Relaxed structures from a DFT study of SiMe3(OEt) adsorbed on Ru(0001), with a quarter layer of O in hcp hollows (2×2)

They can include metastable forms and reference structures, such as a clean host or a free molecule. Learned potentials proposed many of the starting structures, and made any amorphous part.

A slab (C5H14O5Ru64Si), relaxed in r2SCAN+rVV10 with the first 32 atoms held:
89
Lattice="10.788 0 0 -5.394 9.3427 0 0 0 31" pbc="T T F"
Ru 0 1.557 5
Ru 2.697 1.557 5
Ru 5.394 1.557 5
Ru 8.091 1.557 5
Ru -1.349 3.893 5
Ru 1.349 3.893 5
Ru 4.045 3.893 5
Ru 6.743 3.893 5
Ru -2.697 6.229 5
Ru 0 6.229 5
Ru 2.697 6.229 5
Ru 5.394 6.229 5
Ru -4.045 8.564 5
Ru -1.349 8.564 5
Ru 1.349 8.564 5
Ru 4.045 8.564 5
Ru 1.349 0.779 7.126
Ru 4.045 0.779 7.126
Ru 6.743 0.779 7.126
Ru 9.44 0.779 7.126
Ru 0 3.114 7.126
Ru 2.697 3.114 7.126
Ru 5.394 3.114 7.126
Ru 8.091 3.114 7.126
Ru -1.349 5.45 7.126
Ru 1.349 5.45 7.126
Ru 4.045 5.45 7.126
Ru 6.743 5.45 7.126
Ru -2.697 7.786 7.126
Ru 0 7.786 7.126
Ru 2.697 7.786 7.126
Ru 5.394 7.786 7.126
Ru 0.012 1.551 9.223
Ru 5.398 1.553 9.214
Ru -2.691 6.229 9.216
Ru 2.704 6.224 9.213
Ru 2.699 1.525 9.276
Ru 8.093 1.528 9.266
Ru -1.321 3.906 9.267
Ru 1.322 3.909 9.268
Ru 4.075 3.905 9.276
Ru 6.715 3.908 9.267
Ru 0.005 6.197 9.268
Ru 5.399 6.2 9.277
Ru -4.019 8.577 9.282
Ru -1.375 8.579 9.261
Ru 1.377 8.575 9.269
Ru 4.022 8.578 9.272
Ru 3.986 0.729 11.345
Ru 9.347 0.749 11.345
Ru 2.697 3.116 11.276
Ru 8.09 3.116 11.261
Ru 0.001 7.785 11.26
Ru 5.391 7.784 11.303
Ru 1.445 0.731 11.393
Ru 6.825 0.731 11.362
Ru -0.012 3.212 11.352
Ru 5.399 3.203 11.361
Ru -1.264 5.403 11.364
Ru 1.272 5.412 11.36
Ru 4.128 5.397 11.358
Ru 6.674 5.395 11.354
Ru -2.676 7.87 11.351
Ru 2.684 7.871 11.355
O -0.026 1.572 12.479
O 5.404 1.56 12.503
O -2.694 6.226 12.502
O 2.708 6.223 12.502
H 4.93 8.401 13.235
H 2.412 2.933 13.383
H 6.221 7.136 13.636
C 5.445 7.801 14.027
O 2.002 0.433 14.244
H 3.912 1.153 14.321
C 2.533 2.795 14.478
H 4.664 7.189 14.481
C 2.94 1.371 14.773
H 3.29 3.505 14.814
H 1.563 3.053 14.907
H -0.844 1.48 14.981
Si -4.549 9.039 15.179
C -0.401 0.926 15.811
H 3.045 1.233 15.857
H -2.977 7.437 16.212
H 9.584 0.423 16.355
H 0.055 1.646 16.497
C -3.735 8.129 16.588
H 6.314 7.547 17.144
H -3.254 8.805 17.299

A slab (C5H14O5Ru64Si), relaxed in r2SCAN+rVV10 with the first 32 atoms held:
89
Lattice="10.788 0 0 -5.394 9.3427 0 0 0 31" pbc="T T F"
Ru 0 1.557 5
Ru 2.697 1.557 5
Ru 5.394 1.557 5
Ru 8.091 1.557 5
Ru -1.349 3.893 5
Ru 1.349 3.893 5
Ru 4.045 3.893 5
Ru 6.743 3.893 5
Ru -2.697 6.229 5
Ru 0 6.229 5
Ru 2.697 6.229 5
Ru 5.394 6.229 5
Ru -4.045 8.564 5
Ru -1.349 8.564 5
Ru 1.349 8.564 5
Ru 4.045 8.564 5
Ru 1.349 0.779 7.126
Ru 4.045 0.779 7.126
Ru 6.743 0.779 7.126
Ru 9.44 0.779 7.126
Ru 0 3.114 7.126
Ru 2.697 3.114 7.126
Ru 5.394 3.114 7.126
Ru 8.091 3.114 7.126
Ru -1.349 5.45 7.126
Ru 1.349 5.45 7.126
Ru 4.045 5.45 7.126
Ru 6.743 5.45 7.126
Ru -2.697 7.786 7.126
Ru 0 7.786 7.126
Ru 2.697 7.786 7.126
Ru 5.394 7.786 7.126
Ru 0.011 1.55 9.223
Ru 5.397 1.552 9.216
Ru -2.691 6.228 9.214
Ru 2.704 6.225 9.213
Ru 2.7 1.528 9.282
Ru 8.094 1.527 9.268
Ru -1.322 3.906 9.266
Ru 1.325 3.907 9.272
Ru 4.073 3.903 9.277
Ru 6.715 3.91 9.267
Ru 0.005 6.198 9.269
Ru 5.399 6.197 9.276
Ru -4.016 8.579 9.276
Ru -1.374 8.58 9.262
Ru 1.378 8.575 9.269
Ru 4.019 8.579 9.268
Ru 2.697 3.119 11.303
Ru 8.09 3.115 11.261
Ru -0.021 3.209 11.345
Ru 0.001 7.785 11.26
Ru 5.393 7.785 11.276
Ru -2.683 7.863 11.346
Ru 1.438 0.719 11.391
Ru 3.982 0.719 11.352
Ru 6.826 0.73 11.364
Ru 9.35 0.74 11.352
Ru 5.408 3.202 11.355
Ru -1.265 5.403 11.362
Ru 1.268 5.419 11.355
Ru 4.133 5.406 11.358
Ru 6.668 5.402 11.361
Ru 2.692 7.871 11.361
O -0.024 1.572 12.479
O 5.397 1.556 12.502
O -2.695 6.22 12.504
O 2.707 6.222 12.502
H 1.936 3.212 13.233
H 5.438 8.112 13.391
H 3.673 2.722 13.645
C 2.71 3.071 14.029
O 1.981 0.397 14.263
H -3.066 7.73 14.343
H 2.851 4.057 14.475
C 5.607 8.086 14.488
H 5.376 7.076 14.829
C -3.748 8.457 14.791
H 4.891 8.795 14.908
H -0.368 2.341 14.951
Si 2.02 1.776 15.187
C 0.323 2.244 15.791
H -3.583 8.437 15.876
H 4.179 1.237 16.265
H 0.35 3.198 16.324
H -0.08 1.497 16.48
C 3.193 1.546 16.618
H 3.312 2.485 17.166
H 2.838 0.799 17.332

A slab (C5H14O5Ru64Si), relaxed in r2SCAN+rVV10 with the first 32 atoms held:
89
Lattice="10.788 0 0 -5.394 9.3427 0 0 0 31" pbc="T T F"
Ru 0 1.557 5
Ru 2.697 1.557 5
Ru 5.394 1.557 5
Ru 8.091 1.557 5
Ru -1.349 3.893 5
Ru 1.349 3.893 5
Ru 4.045 3.893 5
Ru 6.743 3.893 5
Ru -2.697 6.229 5
Ru 0 6.229 5
Ru 2.697 6.229 5
Ru 5.394 6.229 5
Ru -4.045 8.564 5
Ru -1.349 8.564 5
Ru 1.349 8.564 5
Ru 4.045 8.564 5
Ru 1.349 0.779 7.126
Ru 4.045 0.779 7.126
Ru 6.743 0.779 7.126
Ru 9.44 0.779 7.126
Ru 0 3.114 7.126
Ru 2.697 3.114 7.126
Ru 5.394 3.114 7.126
Ru 8.091 3.114 7.126
Ru -1.349 5.45 7.126
Ru 1.349 5.45 7.126
Ru 4.045 5.45 7.126
Ru 6.743 5.45 7.126
Ru -2.697 7.786 7.126
Ru 0 7.786 7.126
Ru 2.697 7.786 7.126
Ru 5.394 7.786 7.126
Ru 0.008 1.554 9.214
Ru 5.4 1.552 9.214
Ru -2.689 6.226 9.214
Ru 2.704 6.224 9.215
Ru 2.704 1.528 9.277
Ru 8.098 1.527 9.269
Ru -1.319 3.905 9.273
Ru 1.324 3.908 9.275
Ru 4.072 3.904 9.275
Ru 6.719 3.909 9.265
Ru 0.006 6.197 9.276
Ru 5.399 6.199 9.271
Ru -4.017 8.575 9.27
Ru -1.375 8.581 9.272
Ru 1.378 8.573 9.273
Ru 4.02 8.579 9.267
Ru 2.696 3.113 11.303
Ru 8.091 3.115 11.263
Ru 5.412 3.209 11.346
Ru -0.004 7.789 11.287
Ru 5.393 7.785 11.263
Ru 1.426 0.717 11.352
Ru 3.97 0.731 11.36
Ru 6.84 0.737 11.352
Ru 9.366 0.735 11.362
Ru -0.01 3.201 11.358
Ru -1.267 5.396 11.361
Ru 1.273 5.408 11.357
Ru 4.134 5.413 11.36
Ru 6.668 5.408 11.363
Ru -2.708 7.872 11.354
Ru 2.706 7.871 11.359
O 0.01 1.552 12.499
O 5.42 1.565 12.478
O -2.687 6.228 12.499
O 2.7 6.223 12.503
H 3.389 3.139 13.227
H 0.153 8.244 13.284
H 1.81 2.351 13.781
C 2.67 2.958 14.068
H -1.148 7.333 14.153
C -0.204 7.864 14.273
H 2.325 3.936 14.407
H 0.568 7.183 14.634
H 5.923 2.945 14.673
O 3.957 0.535 14.754
H 5.978 0.311 15.16
C -0.346 9.072 15.173
Si 3.712 2.064 15.346
C 5.322 2.969 15.586
H 5.128 4.018 15.826
H -0.512 8.727 16.203
H 5.92 2.554 16.4
H 1.803 1.458 16.797
C 2.759 1.963 16.946
H 2.557 2.956 17.353
H 3.318 1.405 17.702

A slab (C5H14O5Ru64Si), relaxed in r2SCAN+rVV10 with the first 32 atoms held:
89
Lattice="10.788 0 0 -5.394 9.3427 0 0 0 31" pbc="T T F"
Ru 0 1.557 5
Ru 2.697 1.557 5
Ru 5.394 1.557 5
Ru 8.091 1.557 5
Ru -1.349 3.893 5
Ru 1.349 3.893 5
Ru 4.045 3.893 5
Ru 6.743 3.893 5
Ru -2.697 6.229 5
Ru 0 6.229 5
Ru 2.697 6.229 5
Ru 5.394 6.229 5
Ru -4.045 8.564 5
Ru -1.349 8.564 5
Ru 1.349 8.564 5
Ru 4.045 8.564 5
Ru 1.349 0.779 7.126
Ru 4.045 0.779 7.126
Ru 6.743 0.779 7.126
Ru 9.44 0.779 7.126
Ru 0 3.114 7.126
Ru 2.697 3.114 7.126
Ru 5.394 3.114 7.126
Ru 8.091 3.114 7.126
Ru -1.349 5.45 7.126
Ru 1.349 5.45 7.126
Ru 4.045 5.45 7.126
Ru 6.743 5.45 7.126
Ru -2.697 7.786 7.126
Ru 0 7.786 7.126
Ru 2.697 7.786 7.126
Ru 5.394 7.786 7.126
Ru 2.715 1.542 9.239
Ru 5.399 1.545 9.214
Ru -2.688 6.226 9.214
Ru 2.703 6.223 9.215
Ru -4.018 8.564 9.241
Ru 4.023 8.569 9.246
Ru 8.085 1.545 9.251
Ru 0.007 1.561 9.252
Ru -1.328 3.893 9.278
Ru 1.33 3.902 9.262
Ru 4.065 3.904 9.279
Ru 6.734 3.904 9.281
Ru 0.003 6.199 9.259
Ru 5.393 6.203 9.266
Ru -1.373 8.59 9.266
Ru 1.378 8.586 9.271
Ru 1.351 0.71 11.345
Ru 9.453 0.711 11.349
Ru 2.67 3.093 11.266
Ru 8.118 3.092 11.304
Ru -1.26 5.424 11.337
Ru 1.279 5.432 11.333
Ru -0.002 7.795 11.262
Ru 5.401 7.874 11.298
Ru 3.953 0.723 11.359
Ru 6.841 0.71 11.357
Ru 0.023 3.159 11.364
Ru 5.392 3.202 11.356
Ru 4.123 5.404 11.371
Ru 6.661 5.42 11.358
Ru -2.663 7.841 11.353
Ru 2.66 7.834 11.357
O 5.402 1.551 12.475
O -2.686 6.207 12.504
O 2.69 6.2 12.516
O -0.003 0.014 12.714
H 2.317 3.397 13.317
H 7.984 3.855 13.275
H 8.347 2.08 13.589
O 0.313 3.065 13.708
H 1.93 0.961 14.044
C 8.282 3.087 14.024
C 1.677 3.092 14.178
H -0.761 5.95 14.218
C 2.147 1.774 14.738
H 7.448 3.072 14.731
Si -0.886 3.547 14.81
H 3.229 1.817 14.886
H 1.8 3.916 14.891
C -0.724 5.368 15.141
H 1.671 1.548 15.692
H 0.209 5.609 15.657
H -1.55 5.705 15.774
H -0.731 1.509 16.215
C -0.705 2.586 16.395
H 0.213 2.826 16.934
H -1.542 2.836 17.052

The free adsorbate (C5H14OSi), relaxed in r2SCAN+rVV10:
21
C5H14OSi
Si -0.402 -0.74 0.039
C -1.602 0.5 0.758
H -2.378 0.001 1.343
H -1.102 1.209 1.423
H -2.096 1.074 -0.029
C 0.369 -1.722 1.429
H 0.902 -1.08 2.135
H 1.082 -2.453 1.042
H -0.392 -2.265 1.995
C -1.247 -1.862 -1.177
H -1.689 -1.29 -1.995
H -0.537 -2.57 -1.611
H -2.043 -2.436 -0.699
C 1.229 2.408 -0.855
C 1.591 1.057 -0.275
O 0.77 0.037 -0.828
H 1.317 2.386 -1.941
H 0.202 2.674 -0.601
H 1.892 3.183 -0.467
H 2.631 0.809 -0.507
H 1.505 1.081 0.82

A slab (C5H14O5Ru64Si), relaxed in rev-vdW-DF2 with the first 32 atoms held:
89
Lattice="10.8452 0 0 -5.4226 9.3922 0 0 0 31.1643" pbc="T T F"
Ru 0 1.565 5.027
Ru 2.711 1.565 5.027
Ru 5.423 1.565 5.027
Ru 8.134 1.565 5.027
Ru -1.356 3.914 5.027
Ru 1.356 3.914 5.027
Ru 4.066 3.914 5.027
Ru 6.779 3.914 5.027
Ru -2.711 6.262 5.027
Ru 0 6.262 5.027
Ru 2.711 6.262 5.027
Ru 5.423 6.262 5.027
Ru -4.066 8.609 5.027
Ru -1.356 8.609 5.027
Ru 1.356 8.609 5.027
Ru 4.066 8.609 5.027
Ru 1.356 0.783 7.164
Ru 4.066 0.783 7.164
Ru 6.779 0.783 7.164
Ru 9.49 0.783 7.164
Ru 0 3.131 7.164
Ru 2.711 3.131 7.164
Ru 5.423 3.131 7.164
Ru 8.134 3.131 7.164
Ru -1.356 5.479 7.164
Ru 1.356 5.479 7.164
Ru 4.066 5.479 7.164
Ru 6.779 5.479 7.164
Ru -2.711 7.827 7.164
Ru 0 7.827 7.164
Ru 2.711 7.827 7.164
Ru 5.423 7.827 7.164
Ru 2.713 1.536 9.321
Ru 8.136 1.538 9.315
Ru 0.01 1.56 9.272
Ru 5.427 1.562 9.265
Ru -1.33 3.926 9.315
Ru 1.331 3.928 9.316
Ru 4.094 3.925 9.322
Ru 6.752 3.928 9.315
Ru 0.005 6.233 9.316
Ru 5.427 6.234 9.323
Ru -2.706 6.261 9.267
Ru 2.718 6.258 9.265
Ru -4.042 8.622 9.327
Ru -1.38 8.623 9.31
Ru 1.383 8.62 9.317
Ru 4.044 8.623 9.32
Ru 2.71 3.132 11.337
Ru 8.133 3.132 11.324
Ru 0.001 7.827 11.323
Ru 1.449 0.738 11.44
Ru 4.006 0.735 11.406
Ru 6.859 0.736 11.423
Ru 9.401 0.755 11.407
Ru -0.01 3.224 11.414
Ru 5.426 3.216 11.421
Ru -1.273 5.432 11.424
Ru 1.281 5.442 11.421
Ru 4.147 5.427 11.417
Ru 6.711 5.425 11.414
Ru 5.42 7.826 11.363
Ru -2.694 7.911 11.412
Ru 2.698 7.91 11.416
O -0.016 1.576 12.55
O 5.427 1.566 12.57
O -2.709 6.26 12.567
O 2.723 6.257 12.568
H 5.045 8.452 13.32
H 2.553 2.912 13.523
H 6.274 7.133 13.787
C 5.5 7.83 14.143
O 2.049 0.406 14.425
H 3.97 1.12 14.539
C 2.591 2.78 14.632
H 4.671 7.248 14.573
C 2.981 1.352 14.964
H 1.592 3.044 15.007
H 3.334 3.494 15.016
H -0.831 1.465 15.101
Si -4.564 9.057 15.333
C -0.402 0.905 15.947
H 3.06 1.234 16.062
H -3.036 7.407 16.388
H 9.621 0.398 16.477
H 0.046 1.627 16.647
C -3.787 8.12 16.759
H 6.293 7.553 17.311
H -3.294 8.792 17.479

A slab (C5H14O5Ru64Si), relaxed in vdW-DF2 with the first 32 atoms held:
89
Lattice="11.1785 0 0 -5.5893 9.6809 0 0 0 32.1222" pbc="T T F"
Ru 0 1.613 5.181
Ru 2.795 1.613 5.181
Ru 5.589 1.613 5.181
Ru 8.384 1.613 5.181
Ru -1.398 4.034 5.181
Ru 1.398 4.034 5.181
Ru 4.191 4.034 5.181
Ru 6.987 4.034 5.181
Ru -2.795 6.455 5.181
Ru 0 6.455 5.181
Ru 2.795 6.455 5.181
Ru 5.589 6.455 5.181
Ru -4.191 8.874 5.181
Ru -1.398 8.874 5.181
Ru 1.398 8.874 5.181
Ru 4.191 8.874 5.181
Ru 1.398 0.807 7.384
Ru 4.191 0.807 7.384
Ru 6.987 0.807 7.384
Ru 9.782 0.807 7.384
Ru 0 3.227 7.384
Ru 2.795 3.227 7.384
Ru 5.589 3.227 7.384
Ru 8.384 3.227 7.384
Ru -1.398 5.647 7.384
Ru 1.398 5.647 7.384
Ru 4.191 5.647 7.384
Ru 6.987 5.647 7.384
Ru -2.795 8.068 7.384
Ru 0 8.068 7.384
Ru 2.795 8.068 7.384
Ru 5.589 8.068 7.384
Ru 0.008 1.61 9.547
Ru 5.594 1.61 9.543
Ru -2.789 6.452 9.544
Ru 2.8 6.451 9.542
Ru 2.797 1.58 9.609
Ru 8.386 1.58 9.607
Ru -1.366 4.049 9.608
Ru 4.224 4.048 9.612
Ru 1.367 4.052 9.605
Ru 6.955 4.052 9.605
Ru 0.004 6.42 9.608
Ru 5.593 6.42 9.612
Ru -4.161 8.889 9.613
Ru -1.427 8.891 9.6
Ru 1.429 8.888 9.609
Ru 4.162 8.891 9.608
Ru 2.793 3.229 11.675
Ru 8.382 3.228 11.667
Ru 0 8.068 11.665
Ru 5.587 8.069 11.681
Ru 1.503 0.752 11.786
Ru 4.112 0.752 11.765
Ru 7.082 0.752 11.782
Ru 9.684 0.763 11.77
Ru -0.008 3.334 11.773
Ru 5.592 3.329 11.778
Ru -1.301 5.593 11.782
Ru 1.307 5.601 11.778
Ru 4.289 5.59 11.777
Ru 6.901 5.592 11.775
Ru -2.784 8.169 11.771
Ru 2.788 8.169 11.777
O -0.004 1.614 12.893
O 5.592 1.613 12.912
O 2.806 6.449 12.908
O -2.794 6.454 12.907
H 5.496 8.497 14.069
H 2.644 3.042 14.153
H 6.658 7.379 14.834
H 4.144 1.237 15.05
C 5.882 8.123 15.032
O 2.218 0.521 15.103
C 2.799 2.924 15.236
H -0.731 1.598 15.399
H 3.586 3.622 15.537
H 5.045 7.628 15.534
C 3.209 1.485 15.558
H 1.866 3.206 15.728
Si -4.62 9.572 16.038
C -0.38 1.177 16.345
H 3.375 1.373 16.636
H 9.943 0.729 16.86
H -0.017 2.001 16.967
H -3.138 8.215 17.532
C -3.941 8.94 17.687
H 2.04 0.069 18.309
H -4.732 8.446 18.259
